Cd2CoHgTe4 (Pmm2)

This crystal was modelled from Cd2MnHgTe4 (Pmm2; itself a constructed crystal) by replacing Mn by Fe, then replacing Fe by Co.

We optimised the atoms and lattice with plane-wave r2SCAN in our DFT code, keeping the symmetry. We then ran the hybrid HSE06 (VASP) on the result. For comparison we relaxed it with PBEsol (our DFT code).

Computing times, on virtual CPUs of a shared AMD EPYC server
Method | k-points | One run
r2SCAN (our DFT code) | 5×5×4 | 2.5 min on 8 CPUs
r2SCAN (VASP) | 5×5×4 | not given
PBEsol (our DFT code) | 5×5×4 | 2.7 min on 4 CPUs
r2SCAN (our DFT code, second run) | 5×5×4 | 3.3 min on 4 CPUs
HSE06 (VASP) | 3×3×2 | not given
PBEsol+DMFT (w2dynamics) | 8×6×4 | not given
One run is the wall time to compute the 16-atom cell from scratch, at fixed geometry with those k-points, plus any analysis of its bands, orbitals and charges, which differs between methods. DMFT's k-points and times are for primitive cells, which can have fewer atoms, and one run covers its bands and all the iterations of its loop.

Spin-orbit coupling is left out of the properties listed below, though the crystal holds Hg and Te. Bulk Cd2CoHgTe4 was computed with one antiparallel order, which can lower its symmetry. At its relaxed geometry under PBEsol, the parallel order ends about 65 meV per magnetic atom higher, and no other order was tried. That test may not hold for r2SCAN, which finds much larger moments.

Property | Method and value
Band gap (eV) | r2SCAN gives 0.77, HSE06 gives 1.43, PBEsol gives 0.00
Formation energy (eV/atom) | r2SCAN gives −0.319, PBEsol gives −0.117
Volume per atom (Å³) | r2SCAN gives 32.89, PBEsol gives 31.22
Harmonic-mean electron mass (m_e) | r2SCAN gives 0.829

In r2SCAN the gap is direct; the valence edge is mainly Te p; the conduction edge is mainly Co d. Dynamical mean-field theory (PBEsol+DMFT in w2dynamics; U = 7.3 eV and J = 0.88 eV on Co d; a static U of 2 eV on Te p) describes the paramagnet at 600 K. Such results depend on U and J, and a gap is typically 0.6 eV off. The paramagnet is an insulator, whose gap is set by a wide band with few states. It has a gap of about 0.7 eV and unscreened d moments of up to 2.9 μB.

At 0 K, the machine-learned potential MACE-MPA-0 finds no imaginary vibration in a supercell of 64 atoms.

The crystal is orthorhombic (Pmm2). Its 16-atom cell in extended XYZ format, in Å:
16
Lattice="0 4.5232 -6.4093 0 4.5232 6.4093 9.0766 0 0" pbc="T T T"
Co 4.538 4.523 0.025
Co 4.538 4.523 -6.385
Cd 2.38 2.262 -3.193
Cd 6.696 2.262 -3.193
Cd 2.38 6.785 -3.193
Cd 6.696 6.785 -3.193
Te 0 6.785 1.705
Te 4.538 6.785 1.379
Te 2.428 4.523 4.915
Te 6.649 4.523 4.915
Te 0 2.262 1.705
Te 4.538 2.262 1.379
Te 2.428 4.523 -1.495
Te 6.649 4.523 -1.495
Hg 0 4.523 6.406
Hg 0 4.523 -0.003